Relaxed structures from a DFT study of SiH3CH3 adsorbed on Si-terminated tetragonal MoSi2(112) precovered with 14.5 F per nm²

They can include metastable forms and reference structures, such as a clean host or a free molecule. Learned potentials proposed many of the starting structures, and made any amorphous part.

A slab (CF18H6Mo24Si61), relaxed in rev-vdW-DF2 with the first 48 atoms held:
110
Lattice="12.8556 0 0 -3.222 9.6417 0 0 0 27.5" pbc="T T F"
Si 3.178 3.18 6
Si 9.606 3.18 6
Si -0.039 6.394 6
Si 6.389 6.394 6
Si 3.172 9.608 6
Si 9.6 9.608 6
Si 5.609 2.397 6.673
Si 12.036 2.397 6.673
Si 2.392 5.611 6.673
Si 8.82 5.611 6.673
Si -0.825 8.825 6.673
Si 5.603 8.825 6.673
Mo 1.581 1.583 7.321
Mo 8.009 1.583 7.321
Mo 4.793 4.797 7.321
Mo 11.22 4.797 7.321
Mo 1.576 8.011 7.321
Mo 8.004 8.011 7.321
Si 3.982 0.769 7.968
Si 10.41 0.769 7.968
Si 0.765 3.983 7.968
Si 7.193 3.983 7.968
Si 3.977 7.197 7.968
Si 10.404 7.197 7.968
Si 3.196 3.199 8.641
Si 9.624 3.199 8.641
Si -0.02 6.413 8.641
Si 6.407 6.413 8.641
Si 3.191 9.627 8.641
Si 9.619 9.627 8.641
Mo 5.597 2.385 9.289
Mo 12.024 2.385 9.289
Mo 2.38 5.599 9.289
Mo 8.808 5.599 9.289
Mo -0.836 8.813 9.289
Mo 5.591 8.813 9.289
Si 1.57 1.571 9.937
Si 7.997 1.571 9.937
Si 4.781 4.785 9.937
Si 11.209 4.785 9.937
Si 1.564 7.999 9.937
Si 7.992 7.999 9.937
Si 4 0.787 10.609
Si 10.428 0.787 10.609
Si 0.784 4.001 10.609
Si 7.212 4.001 10.609
Si 3.995 7.215 10.609
Si 10.423 7.215 10.609
Mo 3.192 3.18 11.226
Mo 9.593 3.178 11.221
Mo 6.388 6.382 11.227
Mo 3.176 9.602 11.214
Mo 9.593 9.619 11.238
Mo -0.019 6.417 11.298
Si 5.561 2.35 11.897
Si 2.39 5.583 11.883
Si 5.596 8.735 11.939
Si 11.963 2.373 12.036
Si -0.884 8.83 12.026
Si 8.748 5.54 12.069
Si 7.997 1.568 12.381
Si 1.606 1.62 12.48
Si 4.832 4.764 12.472
Si 11.205 4.811 12.489
Si 8.019 8.028 12.456
Si 1.65 8.068 12.547
Mo 4.046 0.814 13.163
Mo 0.844 4.06 13.162
Mo 4.016 7.146 13.167
Mo 10.404 7.264 13.232
Mo 10.352 0.801 13.255
Mo 7.167 3.907 13.255
Si -0.248 6.211 13.879
Si 2.87 2.831 14.127
Si 2.902 9.291 14.311
Si 5.7 2.267 14.511
Si 2.496 5.599 14.474
Si 5.344 9.018 14.49
Si 8.782 9.069 14.471
Si 8.631 2.275 14.56
Si 5.607 5.765 14.552
F -0.007 2.984 14.966
F 9.546 6.104 15.032
F -0.045 9.528 15.038
Si 11.332 2.261 15.068
Si 8.165 5.171 15.105
Si -1.47 8.667 15.071
F 0.825 0.455 15.229
F 0.528 6.972 15.15
F 10.564 3.707 15.3
F 7.121 6.602 15.308
F 2.707 2.668 15.731
F 2.494 8.962 15.845
F 5.171 5.217 16.003
F 8.563 8.58 15.988
F 8.457 2.027 16.141
F 5.558 2.289 16.108
F 2.482 5.471 16.068
F 5.536 8.744 16.065
F 11.426 1.694 16.552
F 8.22 4.75 16.633
F -1.493 8.133 16.564
H -1.184 5.513 17.098
H 0.293 4.501 17.183
C -0.463 5.035 17.778
H 1.091 7.33 18.063
H -1.01 4.291 18.375
Si 0.359 6.319 18.883
H -0.669 7.025 19.702
H 1.331 5.656 19.799

A slab (CF18H6Mo24Si61), relaxed in rev-vdW-DF2 with the first 48 atoms held:
110
Lattice="12.8556 0 0 -3.222 9.6417 0 0 0 27.5" pbc="T T F"
Si 3.178 3.18 6
Si 9.606 3.18 6
Si -0.039 6.394 6
Si 6.389 6.394 6
Si 3.172 9.608 6
Si 9.6 9.608 6
Si 5.609 2.397 6.673
Si 12.036 2.397 6.673
Si 2.392 5.611 6.673
Si 8.82 5.611 6.673
Si -0.825 8.825 6.673
Si 5.603 8.825 6.673
Mo 1.581 1.583 7.321
Mo 8.009 1.583 7.321
Mo 4.793 4.797 7.321
Mo 11.22 4.797 7.321
Mo 1.576 8.011 7.321
Mo 8.004 8.011 7.321
Si 3.982 0.769 7.968
Si 10.41 0.769 7.968
Si 0.765 3.983 7.968
Si 7.193 3.983 7.968
Si 3.977 7.197 7.968
Si 10.404 7.197 7.968
Si 3.196 3.199 8.641
Si 9.624 3.199 8.641
Si -0.02 6.413 8.641
Si 6.407 6.413 8.641
Si 3.191 9.627 8.641
Si 9.619 9.627 8.641
Mo 5.597 2.385 9.289
Mo 12.024 2.385 9.289
Mo 2.38 5.599 9.289
Mo 8.808 5.599 9.289
Mo -0.836 8.813 9.289
Mo 5.591 8.813 9.289
Si 1.57 1.571 9.937
Si 7.997 1.571 9.937
Si 4.781 4.785 9.937
Si 11.209 4.785 9.937
Si 1.564 7.999 9.937
Si 7.992 7.999 9.937
Si 4 0.787 10.609
Si 10.428 0.787 10.609
Si 0.784 4.001 10.609
Si 7.212 4.001 10.609
Si 3.995 7.215 10.609
Si 10.423 7.215 10.609
Mo 3.193 3.18 11.227
Mo 9.594 3.179 11.22
Mo 6.388 6.382 11.227
Mo 3.176 9.602 11.214
Mo 9.593 9.62 11.238
Mo -0.019 6.416 11.298
Si 5.561 2.349 11.897
Si 2.39 5.583 11.884
Si 5.596 8.735 11.94
Si 11.963 2.375 12.035
Si -0.885 8.829 12.025
Si 8.748 5.541 12.068
Si 7.998 1.569 12.378
Si 1.605 1.619 12.481
Si 4.832 4.764 12.473
Si 11.204 4.812 12.489
Si 8.019 8.031 12.457
Si 1.649 8.066 12.548
Mo 4.047 0.812 13.162
Mo 0.845 4.06 13.161
Mo 4.016 7.146 13.167
Mo 10.402 7.265 13.23
Mo 10.352 0.805 13.256
Mo 7.167 3.906 13.254
Si -0.249 6.211 13.878
Si 2.877 2.836 14.113
Si 2.902 9.291 14.312
Si 5.702 2.265 14.509
Si 2.494 5.599 14.478
Si 5.343 9.02 14.491
Si 8.784 9.074 14.474
Si 8.623 2.267 14.562
Si 5.606 5.765 14.553
F 0 2.982 14.972
F 9.542 6.106 15.029
F -0.048 9.522 15.031
Si 11.33 2.273 15.069
Si 8.165 5.17 15.104
Si -1.47 8.658 15.077
F 0.822 0.447 15.237
F 0.504 6.955 15.171
F 10.586 3.727 15.315
F 7.117 6.602 15.306
F 2.728 2.683 15.72
F 2.494 8.953 15.844
F 5.166 5.217 16.004
F 8.56 8.581 15.989
F 8.456 2.027 16.145
F 5.569 2.295 16.106
F 2.462 5.47 16.071
F 5.538 8.744 16.065
F 11.414 1.696 16.549
F 8.215 4.75 16.631
F -1.494 8.117 16.566
H 3.749 0.476 17.703
H 1.138 2.135 17.726
H 0.831 0.59 18.556
C 1.359 1.551 18.63
Si 3.21 1.3 18.826
H 3.925 2.61 18.828
H 0.948 2.097 19.492
H 3.511 0.59 20.104

A slab (CF18H6Mo24Si61), relaxed in rev-vdW-DF2 with the first 48 atoms held:
110
Lattice="12.8556 0 0 -3.222 9.6417 0 0 0 27.5" pbc="T T F"
Si 3.178 3.18 6
Si 9.606 3.18 6
Si -0.039 6.394 6
Si 6.389 6.394 6
Si 3.172 9.608 6
Si 9.6 9.608 6
Si 5.609 2.397 6.673
Si 12.036 2.397 6.673
Si 2.392 5.611 6.673
Si 8.82 5.611 6.673
Si -0.825 8.825 6.673
Si 5.603 8.825 6.673
Mo 1.581 1.583 7.321
Mo 8.009 1.583 7.321
Mo 4.793 4.797 7.321
Mo 11.22 4.797 7.321
Mo 1.576 8.011 7.321
Mo 8.004 8.011 7.321
Si 3.982 0.769 7.968
Si 10.41 0.769 7.968
Si 0.765 3.983 7.968
Si 7.193 3.983 7.968
Si 3.977 7.197 7.968
Si 10.404 7.197 7.968
Si 3.196 3.199 8.641
Si 9.624 3.199 8.641
Si -0.02 6.413 8.641
Si 6.407 6.413 8.641
Si 3.191 9.627 8.641
Si 9.619 9.627 8.641
Mo 5.597 2.385 9.289
Mo 12.024 2.385 9.289
Mo 2.38 5.599 9.289
Mo 8.808 5.599 9.289
Mo -0.836 8.813 9.289
Mo 5.591 8.813 9.289
Si 1.57 1.571 9.937
Si 7.997 1.571 9.937
Si 4.781 4.785 9.937
Si 11.209 4.785 9.937
Si 1.564 7.999 9.937
Si 7.992 7.999 9.937
Si 4 0.787 10.609
Si 10.428 0.787 10.609
Si 0.784 4.001 10.609
Si 7.212 4.001 10.609
Si 3.995 7.215 10.609
Si 10.423 7.215 10.609
Mo 3.192 3.181 11.226
Mo 9.593 3.178 11.221
Mo 6.389 6.382 11.227
Mo 3.177 9.603 11.213
Mo 9.594 9.619 11.239
Mo -0.019 6.417 11.297
Si 5.56 2.35 11.897
Si 2.389 5.583 11.886
Si 5.595 8.735 11.938
Si 11.963 2.373 12.037
Si -0.884 8.83 12.027
Si 8.748 5.54 12.069
Si 7.997 1.567 12.383
Si 1.605 1.62 12.482
Si 4.83 4.765 12.471
Si 11.205 4.811 12.488
Si 8.019 8.027 12.455
Si 1.651 8.071 12.543
Mo 4.046 0.816 13.162
Mo 0.843 4.061 13.164
Mo 4.016 7.147 13.166
Mo 10.406 7.264 13.234
Mo 10.353 0.798 13.255
Mo 7.166 3.907 13.254
Si -0.244 6.215 13.875
Si 2.868 2.833 14.127
Si 2.903 9.292 14.309
Si 5.701 2.267 14.509
Si 2.49 5.607 14.482
Si 5.605 5.766 14.55
Si 5.345 9.018 14.489
Si 8.779 9.062 14.474
Si 8.634 2.279 14.56
F -0.011 2.987 14.969
F 9.545 6.098 15.036
F -0.045 9.534 15.035
Si 11.334 2.251 15.069
Si 8.16 5.172 15.103
F 0.571 7.004 15.111
Si -1.468 8.668 15.075
F 0.828 0.451 15.246
F 10.553 3.693 15.304
F 7.118 6.605 15.305
F 2.711 2.671 15.732
F 2.496 8.966 15.846
F 5.168 5.218 16.002
F 8.564 8.574 15.991
F 8.454 2.024 16.139
F 5.559 2.29 16.107
F 2.472 5.48 16.075
F 5.535 8.745 16.064
F 11.435 1.688 16.554
F 8.203 4.746 16.629
F -1.466 8.12 16.563
H -0.863 5.217 16.689
H 0.202 4.222 17.717
C -0.458 5.102 17.706
H 0.151 5.99 17.927
H 10.206 3.678 18.645
H 10.063 6.093 18.828
Si 10.982 4.92 18.933
H -1.344 4.845 20.325

A slab (CF18H6Mo24Si61), relaxed in rev-vdW-DF2 with the first 48 atoms held:
110
Lattice="12.8556 0 0 -3.222 9.6417 0 0 0 27.5" pbc="T T F"
Si 3.178 3.18 6
Si 9.606 3.18 6
Si -0.039 6.394 6
Si 6.389 6.394 6
Si 3.172 9.608 6
Si 9.6 9.608 6
Si 5.609 2.397 6.673
Si 12.036 2.397 6.673
Si 2.392 5.611 6.673
Si 8.82 5.611 6.673
Si -0.825 8.825 6.673
Si 5.603 8.825 6.673
Mo 1.581 1.583 7.321
Mo 8.009 1.583 7.321
Mo 4.793 4.797 7.321
Mo 11.22 4.797 7.321
Mo 1.576 8.011 7.321
Mo 8.004 8.011 7.321
Si 3.982 0.769 7.968
Si 10.41 0.769 7.968
Si 0.765 3.983 7.968
Si 7.193 3.983 7.968
Si 3.977 7.197 7.968
Si 10.404 7.197 7.968
Si 3.196 3.199 8.641
Si 9.624 3.199 8.641
Si -0.02 6.413 8.641
Si 6.407 6.413 8.641
Si 3.191 9.627 8.641
Si 9.619 9.627 8.641
Mo 5.597 2.385 9.289
Mo 12.024 2.385 9.289
Mo 2.38 5.599 9.289
Mo 8.808 5.599 9.289
Mo -0.836 8.813 9.289
Mo 5.591 8.813 9.289
Si 1.57 1.571 9.937
Si 7.997 1.571 9.937
Si 4.781 4.785 9.937
Si 11.209 4.785 9.937
Si 1.564 7.999 9.937
Si 7.992 7.999 9.937
Si 4 0.787 10.609
Si 10.428 0.787 10.609
Si 0.784 4.001 10.609
Si 7.212 4.001 10.609
Si 3.995 7.215 10.609
Si 10.423 7.215 10.609
Mo 3.192 3.181 11.226
Mo 9.593 3.178 11.222
Mo 6.389 6.382 11.227
Mo 3.177 9.603 11.213
Mo 9.593 9.619 11.239
Mo -0.019 6.417 11.297
Si 5.561 2.35 11.896
Si 2.389 5.582 11.886
Si 5.595 8.735 11.938
Si 11.963 2.373 12.036
Si -0.884 8.83 12.027
Si 8.749 5.54 12.069
Si 7.997 1.567 12.383
Si 1.605 1.62 12.482
Si 4.83 4.765 12.471
Si 11.205 4.811 12.488
Si 8.019 8.026 12.454
Si 1.651 8.07 12.544
Mo 4.046 0.816 13.162
Mo 0.843 4.061 13.164
Mo 4.016 7.147 13.166
Mo 10.406 7.265 13.234
Mo 10.353 0.798 13.255
Mo 7.167 3.907 13.254
Si -0.244 6.216 13.875
Si 2.869 2.833 14.127
Si 2.903 9.292 14.308
Si 5.7 2.269 14.509
Si 2.49 5.607 14.482
Si 5.605 5.766 14.549
Si 5.345 9.017 14.489
Si 8.779 9.061 14.473
Si 8.634 2.279 14.56
F -0.011 2.986 14.968
F 9.546 6.097 15.036
F -0.043 9.534 15.035
Si 11.334 2.25 15.07
Si 8.161 5.172 15.102
F 0.572 7.001 15.112
Si -1.468 8.669 15.075
F 0.831 0.453 15.247
F 10.553 3.691 15.308
F 7.12 6.605 15.304
F 2.711 2.671 15.732
F 2.497 8.967 15.846
F 5.17 5.22 16.003
F 8.566 8.574 15.991
F 8.454 2.024 16.139
F 5.559 2.291 16.107
F 2.474 5.478 16.075
F 5.535 8.744 16.064
F 11.437 1.685 16.554
F 8.203 4.746 16.628
F -1.466 8.119 16.562
H -0.846 5.187 16.692
H 0.22 4.194 17.721
C -0.446 5.069 17.711
H 0.157 5.959 17.939
H 10.207 3.642 18.619
H 10.079 6.053 18.847
Si 10.99 4.873 18.931
H -1.34 4.768 20.322
